Relaxed structures from a DFT study of Ga on As's site near the interface of pseudomorphic Al0.25Ga0.75As on GaAs(001)

They can include metastable forms and reference structures, such as a clean host or a free molecule. Learned potentials proposed many of the starting structures, and made any amorphous part.

A periodic cell (Al24As191Ga169, net moment 2 μB), relaxed in HSE06:
384
Lattice="11.3359 11.3359 0 -11.3359 11.3359 0 0 0 34.0223" pbc="T T T"
As 1.412 1.413 0.695
As 4.249 4.25 0.696
As -1.419 4.251 0.696
As -4.255 7.082 0.697
As 1.412 7.081 0.697
As 7.078 7.079 0.699
As -7.086 9.918 0.696
As -1.419 9.918 0.698
As 4.247 9.917 0.699
As 9.916 9.917 0.696
As -4.256 12.749 0.697
As 1.409 12.746 0.702
As 7.079 12.749 0.696
As -1.42 15.584 0.699
As 4.248 15.585 0.697
As 1.412 18.416 0.696
Ga -0.002 2.833 2.115
Ga -2.836 5.667 2.116
Ga 2.832 5.666 2.115
Ga -5.67 8.501 2.116
Ga -0.002 8.5 2.116
Ga 5.664 8.5 2.117
Ga -8.504 11.335 2.115
Ga -2.837 11.335 2.116
Ga 2.83 11.333 2.119
Ga 8.499 11.334 2.115
Ga -5.671 14.168 2.115
Ga -0.004 14.167 2.119
Ga 5.665 14.169 2.116
Ga -2.837 17.001 2.117
Ga 2.832 17.002 2.116
Ga -0.003 19.836 2.115
As 1.414 4.25 3.532
As -1.418 7.083 3.533
As 4.249 7.083 3.534
As -4.254 9.919 3.533
As 1.413 9.917 3.535
As 7.082 9.918 3.532
As -7.086 12.751 3.532
As -1.42 12.75 3.535
As 4.25 12.751 3.533
As 9.918 12.751 3.531
As -4.255 15.586 3.534
As 1.414 15.587 3.533
As 7.082 15.587 3.532
As -1.419 18.419 3.532
As 4.25 18.42 3.532
As 1.414 21.255 3.531
Ga -0.001 0 4.949
Ga -2.834 2.834 4.947
Ga 2.833 2.834 4.949
Ga -5.669 5.669 4.949
Ga -0.001 5.668 4.95
Ga -8.503 8.503 4.947
Ga -2.835 8.502 4.949
Ga 2.833 8.501 4.95
Ga 8.501 8.502 4.948
Ga -5.669 11.336 4.95
Ga 5.667 11.336 4.949
Ga -2.836 14.17 4.95
Ga 2.833 14.17 4.949
Ga -0.001 17.004 4.949
Ga 5.667 5.668 4.951
Ga -0.002 11.335 4.951
As 1.417 1.418 6.366
As -1.417 4.251 6.366
As 4.25 4.251 6.367
As -4.251 7.086 6.366
As 1.417 7.085 6.367
As 7.085 7.086 6.366
As -7.086 9.92 6.366
As -1.418 9.919 6.367
As 4.251 9.919 6.366
As 9.919 9.92 6.365
As -4.252 12.754 6.367
As 1.417 12.754 6.366
As 7.086 12.754 6.364
As -1.418 15.588 6.366
As 4.251 15.588 6.365
As 1.417 18.423 6.364
Ga 0.001 2.836 7.783
Ga -2.833 5.669 7.782
Ga 2.835 5.669 7.784
Ga -5.668 8.504 7.782
Ga 0.001 8.503 7.783
Ga 5.669 8.504 7.783
Ga -8.501 11.338 7.783
Ga -2.834 11.338 7.783
Ga 2.835 11.338 7.782
Ga 8.503 11.338 7.782
Ga -5.668 14.172 7.784
Ga 0.001 14.172 7.782
Ga 5.67 14.172 7.781
Ga -2.833 17.006 7.783
Ga 2.835 17.007 7.78
Ga 0.001 19.84 7.782
As -1.416 1.419 9.2
As -4.25 4.253 9.199
As 1.418 4.253 9.201
As -7.084 7.087 9.199
As -1.416 7.086 9.199
As 4.252 7.087 9.2
As -9.918 9.921 9.2
As -4.251 9.921 9.199
As 1.419 9.921 9.199
As 7.087 9.922 9.199
As -7.084 12.755 9.201
As -1.416 12.755 9.199
As 4.254 12.755 9.197
As -4.25 15.589 9.2
As 1.419 15.591 9.197
As -1.415 18.424 9.199
Ga 0.003 0.004 10.617
Ga -2.832 2.837 10.617
Ga 2.836 2.837 10.618
Ga -5.666 5.671 10.615
Ga 0.002 5.671 10.617
Ga 5.671 5.671 10.617
Ga -8.499 8.505 10.617
Ga -2.832 8.505 10.615
Ga 2.837 8.506 10.617
Ga 8.505 8.506 10.615
Ga -5.666 11.339 10.617
Ga 0.002 11.339 10.615
Ga 5.671 11.34 10.615
Ga -2.831 14.173 10.617
Ga 2.839 14.175 10.611
Ga 0.004 17.008 10.615
As 1.419 1.42 12.034
As -1.415 4.254 12.034
As 4.254 4.255 12.034
As -4.249 7.088 12.031
As 1.419 7.089 12.033
As 7.089 7.09 12.032
As -7.082 9.922 12.034
As -1.414 9.922 12.031
As 4.254 9.925 12.032
As 9.922 9.923 12.034
As -4.248 12.756 12.033
As 1.423 12.759 12.026
As 7.088 12.757 12.034
As -1.412 15.591 12.032
As 4.254 15.591 12.031
As 1.42 18.424 12.034
Ga -2.832 5.673 13.45
Ga -5.664 8.505 13.45
Ga 0.002 8.507 13.449
Ga 5.673 8.509 13.448
Ga -2.83 11.339 13.449
Ga 2.838 11.346 13.445
Ga 0.009 14.174 13.445
Ga 5.671 14.175 13.45
Ga -2.827 17.01 13.448
Ga 2.839 17.008 13.45
Ga 0.004 2.839 13.451
Ga 2.838 5.674 13.45
Ga -8.497 11.341 13.451
Ga 8.506 11.342 13.451
Ga -5.663 14.175 13.45
Ga 0.005 19.843 13.451
As -1.413 1.422 14.868
As -4.249 4.256 14.867
As 1.421 4.257 14.867
As -7.08 7.088 14.867
As -1.416 7.091 14.865
As 4.257 7.095 14.863
As -9.914 9.924 14.868
As -4.246 9.921 14.866
As 1.419 9.932 14.86
As 7.09 9.925 14.868
As -7.08 12.758 14.867
As -1.405 12.756 14.859
As 4.254 12.76 14.867
As -4.242 15.593 14.863
As 1.423 15.591 14.867
As -1.411 18.427 14.868
Ga 0.008 0.009 16.285
Ga -2.83 2.842 16.284
Ga 2.842 2.843 16.284
Ga -5.665 5.672 16.288
Ga 0.003 5.676 16.281
Ga 5.677 5.678 16.276
Ga -8.495 8.507 16.284
Ga -2.831 8.505 16.287
Ga 2.839 8.52 16.272
Ga 8.508 8.509 16.286
Ga -5.66 11.34 16.281
Ga 0.003 11.339 16.286
Ga 5.672 11.343 16.284
Ga -2.816 14.176 16.272
Ga 2.837 14.174 16.289
Ga 0.006 17.008 16.284
As 1.424 1.425 17.701
As -1.414 4.258 17.699
As 4.265 4.265 17.69
As -4.249 7.088 17.706
As 1.419 7.109 17.681
As 7.092 7.092 17.701
As -7.078 9.923 17.699
As -1.415 9.922 17.706
As 4.257 9.928 17.701
As 9.928 9.928 17.703
As -4.227 12.756 17.681
As 1.419 12.756 17.704
As 7.087 12.762 17.702
As -1.409 15.593 17.701
As 4.255 15.592 17.707
As 1.425 18.424 17.701
Ga 0.021 2.859 19.116
Ga -2.829 5.671 19.122
Ga 2.844 5.702 19.086
Ga -5.666 8.507 19.122
Ga 0.002 8.502 19.121
Ga 5.675 8.511 19.118
Ga -2.834 11.339 19.121
Ga 2.836 11.338 19.121
Ga 8.506 11.343 19.117
Ga -8.478 11.358 19.116
Ga -5.636 14.18 19.086
Ga 0.002 14.172 19.121
Ga 5.671 14.173 19.125
Ga -2.825 17.012 19.118
Ga 2.837 17.007 19.125
Ga 0.006 19.842 19.117
As -1.408 1.438 20.535
As -4.248 4.255 20.545
As 1.443 4.295 20.497
As -7.082 7.089 20.545
As -1.411 7.081 20.546
As 4.26 7.094 20.532
As -9.899 9.928 20.535
As -4.256 9.925 20.546
As 1.417 9.922 20.541
As 7.092 9.929 20.542
As -7.042 12.78 20.497
As -1.415 12.754 20.541
As 4.254 12.753 20.543
As -4.243 15.597 20.532
As 1.416 15.591 20.543
As -1.407 18.429 20.542
Ga 2.823 2.825 21.896
Al 0.017 5.656 21.949
Al 5.675 5.676 21.949
Al 11.284 11.285 21.921
Al -5.681 11.353 21.949
Ga -2.832 2.837 21.968
Al -5.668 5.669 21.958
Ga -8.5 8.505 21.968
Ga -2.833 8.503 21.955
Ga 2.836 8.5 21.954
Ga 8.497 8.498 21.959
Al -0.001 11.336 21.956
Al 5.668 11.336 21.959
Ga -2.837 14.173 21.954
Ga 2.834 14.17 21.96
Al -0.001 17.004 21.959
As 4.256 4.257 23.337
Ga 1.478 1.479 23.359
As -1.395 4.235 23.381
As -4.253 7.084 23.373
As 1.416 7.08 23.37
As 7.083 7.083 23.375
As -7.102 9.942 23.381
As -1.416 9.921 23.373
As 4.252 9.919 23.373
As 9.911 9.911 23.394
As -4.257 12.753 23.37
As 1.413 12.75 23.374
As 7.081 12.75 23.377
As -1.417 15.589 23.373
As 4.253 15.589 23.375
As 1.414 18.418 23.377
Ga 2.839 5.65 24.773
Ga -2.83 5.663 24.795
Ga -5.674 8.507 24.795
Ga 0.001 8.499 24.789
Ga 5.659 8.493 24.795
Ga -2.838 11.338 24.789
Ga 2.832 11.333 24.793
Ga 8.484 11.331 24.806
Ga -5.687 14.176 24.773
Ga -0.003 14.169 24.793
Ga 5.664 14.168 24.797
Ga -2.843 16.996 24.795
Ga 2.831 17.001 24.796
Ga -0.006 19.821 24.806
Ga -0.044 2.791 24.873
Ga -8.547 11.292 24.872
As 1.418 4.247 26.217
As -1.414 7.08 26.213
As 4.243 7.071 26.21
As -4.257 9.923 26.213
As 1.412 9.918 26.213
As 7.07 9.91 26.22
As -1.419 12.749 26.213
As 4.249 12.748 26.216
As -7.09 12.754 26.217
As -4.266 15.579 26.21
As 1.411 15.586 26.216
As 7.081 15.586 26.216
As -1.426 18.407 26.22
As 4.249 18.418 26.216
As 9.875 12.727 26.268
As 1.39 21.211 26.268
Ga 2.831 2.832 27.639
Al -0.005 5.664 27.633
Al 5.661 5.662 27.628
Ga -2.838 8.499 27.628
Ga 2.828 8.494 27.627
Ga 8.493 8.494 27.635
Al -5.673 11.332 27.633
Al -0.004 11.333 27.627
Al 5.658 11.33 27.634
Ga -2.843 14.165 27.627
Ga 2.83 14.167 27.631
Al -0.007 16.995 27.634
Al 5.665 17.002 27.631
Al 11.319 11.32 27.66
Ga 8.47 14.17 27.663
Ga 2.833 19.807 27.663
As -4.256 7.081 29.046
As 1.41 7.079 29.048
As 7.074 7.075 29.048
As -1.419 9.918 29.044
As 4.244 9.913 29.047
As -4.257 12.747 29.048
As 1.41 12.747 29.046
As -1.424 15.581 29.047
As 4.249 15.586 29.048
As 1.41 1.411 29.052
As -1.42 4.249 29.051
As 4.25 4.251 29.052
As -7.087 9.916 29.051
As 9.905 9.906 29.066
As 7.06 12.741 29.067
As 1.404 18.397 29.067
Ga -0.006 2.829 30.471
Ga -2.838 5.667 30.47
Ga 2.829 5.665 30.469
Ga -5.67 8.498 30.47
Ga -0.006 8.5 30.467
Ga 5.661 8.497 30.468
Ga -8.507 11.331 30.471
Ga -2.837 11.331 30.467
Ga 2.827 11.331 30.467
Ga 8.49 11.329 30.478
Ga -5.672 14.166 30.469
Ga -0.006 14.164 30.467
Ga 5.653 14.167 30.479
Ga -2.84 16.998 30.468
Ga 2.83 16.99 30.479
Ga -0.008 19.827 30.478
As 1.41 4.25 31.888
As -1.419 7.081 31.888
As 4.248 7.079 31.889
As -4.256 9.918 31.888
As 1.409 9.918 31.888
As 7.072 9.914 31.894
As -7.087 12.747 31.888
As -1.419 12.746 31.888
As 4.241 12.745 31.894
As 9.915 12.747 31.89
As -4.258 15.585 31.889
As 1.408 15.578 31.894
As 7.077 15.587 31.888
As -1.423 18.409 31.894
As 4.25 18.414 31.888
As 1.41 21.252 31.89
Ga 2.83 2.831 33.302
Al -0.004 5.666 33.304
Al 5.664 5.665 33.304
Ga -2.837 8.5 33.304
Ga 2.829 8.5 33.303
Ga 8.496 8.497 33.306
Al -5.671 11.333 33.304
Al -0.004 11.333 33.305
Al 5.661 11.332 33.307
Al 11.332 11.333 33.304
Ga -2.838 14.166 33.303
Ga 2.826 14.163 33.31
Ga 8.497 14.168 33.303
Al -0.005 16.998 33.307
Al 5.665 17.002 33.306
Ga 2.831 19.834 33.303

A periodic cell (Al24As191Ga169, charge -1, net moment 1 μB), relaxed in HSE06:
384
Lattice="11.3359 11.3359 0 -11.3359 11.3359 0 0 0 34.0223" pbc="T T T"
As 1.413 1.414 0.692
As 4.248 4.249 0.693
As -1.418 4.25 0.693
As -4.255 7.082 0.697
As 1.412 7.081 0.694
As 7.079 7.08 0.696
As -7.087 9.919 0.693
As -1.419 9.918 0.698
As 4.248 9.916 0.697
As 9.917 9.918 0.693
As -4.257 12.75 0.694
As 1.409 12.746 0.706
As 7.081 12.749 0.694
As -1.421 15.585 0.697
As 4.248 15.585 0.697
As 1.412 18.418 0.694
Ga -0.001 2.833 2.11
Ga -2.835 5.666 2.112
Ga 2.832 5.666 2.112
Ga -5.671 8.502 2.112
Ga -0.001 8.5 2.113
Ga 5.665 8.499 2.115
Ga -8.504 11.336 2.11
Ga -2.837 11.336 2.114
Ga 2.832 11.331 2.117
Ga 8.5 11.334 2.111
Ga -5.671 14.169 2.112
Ga -0.006 14.169 2.118
Ga 5.666 14.168 2.113
Ga -2.838 17.002 2.115
Ga 2.831 17.003 2.113
Ga -0.003 19.837 2.111
As -1.417 1.416 3.53
As -4.253 4.251 3.531
As 1.415 4.25 3.531
As -7.086 7.084 3.531
As -1.418 7.083 3.532
As 4.249 7.082 3.533
As -9.921 9.919 3.53
As -4.254 9.919 3.532
As 1.414 9.916 3.535
As 7.083 9.918 3.531
As -7.087 12.752 3.531
As -1.421 12.751 3.535
As 4.251 12.751 3.533
As -4.255 15.586 3.533
As 1.414 15.588 3.533
As -1.419 18.42 3.531
Ga 0 0.001 4.947
Ga -2.833 2.834 4.946
Ga 2.833 2.834 4.947
Ga -5.668 5.669 4.947
Ga 0 5.667 4.948
Ga 5.667 5.668 4.949
Ga -8.503 8.504 4.946
Ga -2.835 8.502 4.947
Ga 2.834 8.5 4.949
Ga 8.502 8.502 4.947
Ga -5.67 11.337 4.948
Ga -0.001 11.336 4.95
Ga 5.668 11.336 4.949
Ga -2.837 14.17 4.949
Ga 2.833 14.17 4.947
Ga -0.001 17.005 4.949
As 1.417 1.418 6.366
As -1.417 4.251 6.366
As 4.25 4.251 6.367
As -4.251 7.086 6.366
As 1.417 7.084 6.367
As 7.085 7.086 6.366
As -7.086 9.92 6.366
As -1.418 9.919 6.367
As 4.251 9.919 6.366
As 9.919 9.92 6.365
As -4.253 12.754 6.367
As 1.417 12.754 6.366
As 7.086 12.754 6.364
As -1.418 15.588 6.366
As 4.251 15.588 6.364
As 1.417 18.423 6.364
Ga 0.001 2.836 7.784
Ga -2.833 5.669 7.783
Ga 2.835 5.669 7.785
Ga -5.667 8.504 7.783
Ga 0.001 8.503 7.783
Ga 5.669 8.504 7.784
Ga -8.501 11.338 7.784
Ga -2.834 11.338 7.783
Ga 2.836 11.337 7.782
Ga 8.504 11.338 7.783
Ga -5.668 14.172 7.785
Ga 0.001 14.172 7.782
Ga 5.67 14.172 7.781
Ga -2.833 17.006 7.784
Ga 2.835 17.007 7.781
Ga 0.001 19.841 7.783
As -1.415 1.419 9.201
As -4.249 4.252 9.199
As 1.418 4.252 9.202
As -7.084 7.087 9.2
As -1.415 7.086 9.2
As 4.253 7.087 9.2
As -9.918 9.921 9.201
As -4.251 9.921 9.2
As 1.419 9.92 9.199
As 7.087 9.921 9.199
As -7.084 12.755 9.202
As -1.416 12.756 9.199
As 4.254 12.755 9.197
As -4.25 15.589 9.2
As 1.418 15.591 9.197
As -1.415 18.424 9.199
Ga 0.003 0.004 10.62
Ga -2.831 2.837 10.619
Ga 2.836 2.837 10.621
Ga -5.666 5.671 10.617
Ga 0.002 5.671 10.62
Ga 5.67 5.671 10.62
Ga -8.5 8.505 10.619
Ga -2.832 8.505 10.617
Ga 2.837 8.505 10.619
Ga 8.506 8.507 10.618
Ga -5.666 11.339 10.62
Ga 0.003 11.339 10.616
Ga 5.672 11.34 10.617
Ga -2.832 14.174 10.619
Ga 2.839 14.175 10.612
Ga 0.003 17.009 10.617
As 1.42 1.42 12.037
As -1.414 4.254 12.036
As 4.254 4.255 12.037
As -4.249 7.088 12.032
As 1.42 7.088 12.035
As 7.089 7.09 12.033
As -7.083 9.922 12.036
As -1.414 9.923 12.032
As 4.256 9.923 12.033
As 9.922 9.923 12.036
As -4.248 12.757 12.035
As 1.423 12.759 12.026
As 7.088 12.756 12.035
As -1.413 15.592 12.033
As 4.253 15.59 12.032
As 1.419 18.425 12.035
Ga 2.838 11.345 13.446
Ga 0.008 14.175 13.446
Ga 0.004 2.839 13.457
Ga -2.832 5.672 13.453
Ga 2.838 5.673 13.456
Ga -5.664 8.505 13.453
Ga 0.003 8.507 13.452
Ga 5.674 8.508 13.453
Ga -8.498 11.341 13.457
Ga -2.829 11.34 13.452
Ga 8.507 11.341 13.456
Ga -5.663 14.175 13.456
Ga 5.671 14.175 13.453
Ga -2.829 17.011 13.453
Ga 2.838 17.007 13.453
Ga 0.005 19.844 13.457
As -1.412 1.421 14.873
As -4.249 4.255 14.868
As 1.422 4.256 14.872
As -7.081 7.087 14.868
As -1.415 7.09 14.866
As 4.258 7.094 14.867
As -9.915 9.924 14.873
As -4.246 9.922 14.866
As 1.421 9.932 14.86
As 7.091 9.924 14.872
As -7.08 12.759 14.872
As -1.405 12.758 14.86
As 4.254 12.757 14.868
As -4.243 15.594 14.867
As 1.421 15.59 14.868
As -1.413 18.428 14.872
Ga 0.009 0.01 16.296
Ga -2.83 2.842 16.29
Ga 2.841 2.842 16.296
Ga -5.665 5.671 16.289
Ga 0.003 5.676 16.287
Ga 5.675 5.676 16.288
Ga -8.495 8.506 16.289
Ga -2.831 8.505 16.289
Ga 2.84 8.52 16.278
Ga 8.51 8.511 16.297
Ga -5.661 11.339 16.287
Ga 0.004 11.341 16.287
Ga 5.672 11.342 16.29
Ga -2.817 14.176 16.278
Ga 2.836 14.172 16.289
Ga 0.005 17.008 16.289
As 1.424 1.425 17.711
As -1.414 4.258 17.701
As 4.263 4.263 17.701
As -4.249 7.088 17.703
As 1.421 7.109 17.683
As 7.091 7.092 17.708
As -7.079 9.923 17.701
As -1.412 9.924 17.701
As 4.258 9.926 17.706
As 9.929 9.929 17.713
As -4.228 12.757 17.684
As 1.419 12.756 17.706
As 7.088 12.759 17.704
As -1.411 15.594 17.706
As 4.253 15.589 17.702
As 1.423 18.423 17.703
Ga 0.018 2.861 19.129
Ga -2.831 5.672 19.125
Ga 2.835 5.696 19.101
Ga -5.664 8.506 19.124
Ga 0.001 8.505 19.12
Ga 5.676 8.511 19.131
Ga -2.832 11.338 19.121
Ga 2.836 11.338 19.127
Ga -8.475 11.355 19.129
Ga 8.512 11.352 19.131
Ga -5.642 14.171 19.102
Ga 0.001 14.172 19.127
Ga 5.67 14.174 19.125
Ga -2.826 17.012 19.131
Ga 2.838 17.005 19.124
Ga 0.015 19.846 19.13
As -1.406 1.44 20.548
As -4.252 4.254 20.54
As 1.439 4.292 20.511
As -7.082 7.083 20.539
As -1.411 7.087 20.541
As 4.259 7.09 20.54
As -9.895 9.928 20.546
As -4.25 9.925 20.541
As 1.417 9.921 20.543
As 7.096 9.93 20.549
As -7.046 12.776 20.512
As -1.416 12.754 20.543
As 4.255 12.753 20.545
As -4.247 15.595 20.54
As 1.417 15.591 20.545
As -1.406 18.431 20.548
Ga 2.784 2.787 21.922
Al -0.013 22.655 21.944
Ga -2.828 2.856 21.976
Al -5.666 5.67 21.957
Al -0.001 5.657 21.954
Al 5.665 5.666 21.966
Ga -8.48 8.507 21.975
Ga -2.836 8.501 21.955
Ga 2.832 8.496 21.963
Ga 8.51 8.51 21.975
Al -5.681 11.336 21.954
Al -0.002 11.334 21.959
Al 5.673 11.34 21.966
Ga -2.841 14.169 21.963
Ga 2.835 14.172 21.963
Al 0.003 17.008 21.966
As 4.241 4.242 23.342
Ga 1.47 1.473 23.431
As -1.436 4.282 23.391
As -4.254 7.083 23.372
As 1.414 7.074 23.373
As 7.084 7.085 23.375
As -7.055 9.9 23.39
As -1.417 9.92 23.374
As 4.253 9.92 23.375
As 9.928 9.928 23.399
As -4.263 12.75 23.373
As 1.413 12.75 23.375
As 7.088 12.754 23.379
As -1.418 15.59 23.375
As 4.254 15.591 23.377
As 1.417 18.424 23.379
Ga -0.038 2.78 24.746
Ga -8.56 11.295 24.744
Ga 2.823 5.631 24.787
Ga -2.846 5.678 24.79
Ga -5.659 8.491 24.79
Ga -0.003 8.493 24.79
Ga 5.661 8.493 24.799
Ga -2.845 11.334 24.79
Ga 2.833 11.333 24.795
Ga 8.503 11.348 24.819
Ga -5.707 14.16 24.787
Ga -0.004 14.169 24.795
Ga 5.671 14.172 24.798
Ga -2.844 16.997 24.799
Ga 2.835 17.008 24.798
Ga 0.01 19.839 24.819
As 1.379 4.239 26.203
As -4.256 4.255 26.222
As -7.082 7.081 26.222
As -1.419 7.082 26.218
As 4.24 7.067 26.206
As -4.256 9.918 26.218
As 1.411 9.916 26.213
As 7.074 9.915 26.217
As -7.101 12.715 26.2
As -1.421 12.748 26.213
As 4.251 12.75 26.216
As -4.27 15.576 26.206
As 1.413 15.588 26.216
As -1.422 18.41 26.217
As 9.889 12.766 26.251
As 1.428 21.224 26.252
Ga 2.822 2.823 27.593
Al 0.003 5.662 27.626
Al 5.659 5.66 27.625
Ga -2.835 8.503 27.628
Ga 2.829 8.491 27.625
Ga 8.497 8.498 27.631
Al -5.677 11.34 27.625
Al -0.004 11.333 27.627
Al 5.662 11.33 27.634
Al 11.328 11.329 27.619
Ga -2.847 14.166 27.625
Ga 2.831 14.168 27.63
Al -0.007 16.998 27.634
Al 5.662 16.999 27.633
Ga 8.476 14.16 27.652
Ga 2.823 19.812 27.653
As 1.41 1.411 29.036
As 4.24 4.241 29.033
As -1.423 4.252 29.047
As -4.256 7.082 29.048
As 7.075 7.076 29.044
As -7.085 9.914 29.047
As -1.417 9.92 29.05
As 4.244 9.913 29.046
As 9.915 9.916 29.049
As -4.256 12.744 29.049
As 1.411 12.748 29.046
As -1.424 15.581 29.046
As 1.407 7.083 29.05
As 7.058 12.745 29.068
As 4.247 15.584 29.054
As 1.408 18.395 29.068
Ga -0.003 2.828 30.454
Ga -2.837 5.666 30.464
Ga 2.831 5.66 30.455
Ga -5.672 8.501 30.464
Ga -0.003 8.502 30.467
Ga 5.662 8.496 30.463
Ga -8.509 11.334 30.454
Ga -2.836 11.335 30.467
Ga 2.828 11.331 30.465
Ga 8.495 11.329 30.465
Ga -5.677 14.168 30.455
Ga -0.006 14.165 30.465
Ga 5.652 14.165 30.479
Ga -2.841 16.999 30.463
Ga 2.828 16.989 30.479
Ga -0.008 19.832 30.465
As 1.41 4.249 31.881
As -1.419 7.082 31.888
As 4.247 7.076 31.884
As -4.256 9.918 31.888
As 1.41 9.92 31.891
As 7.076 9.915 31.888
As -7.088 12.746 31.881
As -1.417 12.747 31.891
As 4.24 12.744 31.897
As 9.917 12.747 31.883
As -4.261 15.584 31.883
As 1.407 15.577 31.897
As 7.077 15.588 31.888
As -1.422 18.412 31.888
As 4.251 18.414 31.888
As 1.41 21.254 31.883
Ga 2.83 2.831 33.292
Al -0.002 5.665 33.297
Al 5.664 5.665 33.299
Ga -2.837 8.5 33.3
Ga 2.832 8.497 33.297
Ga 8.496 8.497 33.299
Al -5.673 11.335 33.297
Al -0.003 11.334 33.306
Al 5.663 11.331 33.303
Al 11.332 11.333 33.297
Ga -2.84 14.169 33.297
Ga 2.825 14.162 33.31
Ga 8.499 14.167 33.295
Al -0.006 17 33.303
Al 5.665 17.002 33.303
Ga 2.83 19.836 33.295
